Relaxed structures: Sr2TiOsO6

In Sr2TiOsO6, every Os atom was replaced by Mo or Ru. Each began in the structure of Sr2TiOsO6, and the atoms and the lattice relaxed within its symmetry.

Sr2TiOsO6 (Fm-3m), relaxed in PBEsol (our DFT code):
{"group": "Fm-3m", "cell": {"a": 7.806}, "sites": [["O", "24e", 0, 0, 0.2489], ["Os", "4b", 0, 0, 0.5], ["Sr", "8c", 0.25, 0.25, 0.25], ["Ti", "4a", 0, 0, 0]]}

Sr2TiOsO6 (Fm-3m), relaxed in optB86b-vdW (VASP):
{"group": "Fm-3m", "cell": {"a": 7.872}, "sites": [["O", "24e", 0, 0, 0.2482], ["Os", "4b", 0, 0, 0.5], ["Sr", "8c", 0.25, 0.25, 0.25], ["Ti", "4a", 0, 0, 0]]}

Sr2TiOsO6 (Fm-3m), relaxed in SCAN+rVV10 (VASP):
{"group": "Fm-3m", "cell": {"a": 7.836}, "sites": [["O", "24e", 0, 0, 0.2481], ["Os", "4b", 0, 0, 0.5], ["Sr", "8c", 0.25, 0.25, 0.25], ["Ti", "4a", 0, 0, 0]]}

Sr2TiOsO6 (Fm-3m), relaxed in LAK (VASP):
{"group": "Fm-3m", "cell": {"a": 7.936}, "sites": [["O", "24e", 0, 0, 0.248], ["Os", "4b", 0, 0, 0.5], ["Sr", "8c", 0.25, 0.25, 0.25], ["Ti", "4a", 0, 0, 0]]}

Sr2TiOsO6 (Fm-3m), relaxed in HSE06 (our DFT code):
{"group": "Fm-3m", "cell": {"a": 7.814}, "sites": [["O", "24e", 0, 0, 0.2483], ["Os", "4b", 0, 0, 0.5], ["Sr", "8c", 0.25, 0.25, 0.25], ["Ti", "4a", 0, 0, 0]]}

Sr2TiOsO6 (Fm-3m), relaxed in HISS (our DFT code):
{"group": "Fm-3m", "cell": {"a": 7.785}, "sites": [["O", "24e", 0, 0, 0.248], ["Os", "4b", 0, 0, 0.5], ["Sr", "8c", 0.25, 0.25, 0.25], ["Ti", "4a", 0, 0, 0]]}

Sr2TiMoO6 (Fm-3m), unstable to distortion according to a learned potential, relaxed in r2SCAN (our DFT code):
{"group": "Fm-3m", "cell": {"a": 7.879}, "sites": [["Mo", "4b", 0, 0, 0.5], ["O", "24e", 0, 0, 0.2497], ["Sr", "8c", 0.25, 0.25, 0.25], ["Ti", "4a", 0, 0, 0]]}

Sr2TiMoO6 (Fm-3m), unstable to distortion according to a learned potential, relaxed in PBEsol (our DFT code):
{"group": "Fm-3m", "cell": {"a": 7.841}, "sites": [["Mo", "4b", 0, 0, 0.5], ["O", "24e", 0, 0, 0.2498], ["Sr", "8c", 0.25, 0.25, 0.25], ["Ti", "4a", 0, 0, 0]]}

Sr2TiMoO6 (Fm-3m), unstable to distortion according to a learned potential, relaxed in LAK (VASP):
{"group": "Fm-3m", "cell": {"a": 7.962}, "sites": [["Mo", "4b", 0, 0, 0.5], ["O", "24e", 0, 0, 0.2498], ["Sr", "8c", 0.25, 0.25, 0.25], ["Ti", "4a", 0, 0, 0]]}

Sr2TiMoO6 (Fm-3m), unstable to distortion according to a learned potential, relaxed in HSE06 (our DFT code):
{"group": "Fm-3m", "cell": {"a": 7.847}, "sites": [["Mo", "4b", 0, 0, 0.5], ["O", "24e", 0, 0, 0.2498], ["Sr", "8c", 0.25, 0.25, 0.25], ["Ti", "4a", 0, 0, 0]]}

Sr2TiMoO6 (Fm-3m), unstable to distortion according to a learned potential, relaxed in HISS (our DFT code):
{"group": "Fm-3m", "cell": {"a": 7.817}, "sites": [["Mo", "4b", 0, 0, 0.5], ["O", "24e", 0, 0, 0.2497], ["Sr", "8c", 0.25, 0.25, 0.25], ["Ti", "4a", 0, 0, 0]]}

Sr2TiRuO6 (Fm-3m), spin-polarized, relaxed in PBEsol (our DFT code):
{"group": "Fm-3m", "cell": {"a": 7.791}, "sites": [["O", "24e", 0, 0, 0.2488], ["Ru", "4b", 0, 0, 0.5], ["Sr", "8c", 0.25, 0.25, 0.25], ["Ti", "4a", 0, 0, 0]]}

Sr2TiRuO6 (Fm-3m), spin-polarized, relaxed in optB86b-vdW (VASP):
{"group": "Fm-3m", "cell": {"a": 7.846}, "sites": [["O", "24e", 0, 0, 0.2487], ["Ru", "4b", 0, 0, 0.5], ["Sr", "8c", 0.25, 0.25, 0.25], ["Ti", "4a", 0, 0, 0]]}

Sr2TiRuO6 (Fm-3m), spin-polarized, relaxed in SCAN+rVV10 (VASP):
{"group": "Fm-3m", "cell": {"a": 7.815}, "sites": [["O", "24e", 0, 0, 0.2486], ["Ru", "4b", 0, 0, 0.5], ["Sr", "8c", 0.25, 0.25, 0.25], ["Ti", "4a", 0, 0, 0]]}

Sr2TiRuO6 (Fm-3m), spin-polarized, relaxed in LAK (VASP):
{"group": "Fm-3m", "cell": {"a": 7.92}, "sites": [["O", "24e", 0, 0, 0.2483], ["Ru", "4b", 0, 0, 0.5], ["Sr", "8c", 0.25, 0.25, 0.25], ["Ti", "4a", 0, 0, 0]]}

Sr2TiRuO6 (Fm-3m), spin-polarized, relaxed in HSE06 (our DFT code):
{"group": "Fm-3m", "cell": {"a": 7.8}, "sites": [["O", "24e", 0, 0, 0.2488], ["Ru", "4b", 0, 0, 0.5], ["Sr", "8c", 0.25, 0.25, 0.25], ["Ti", "4a", 0, 0, 0]]}
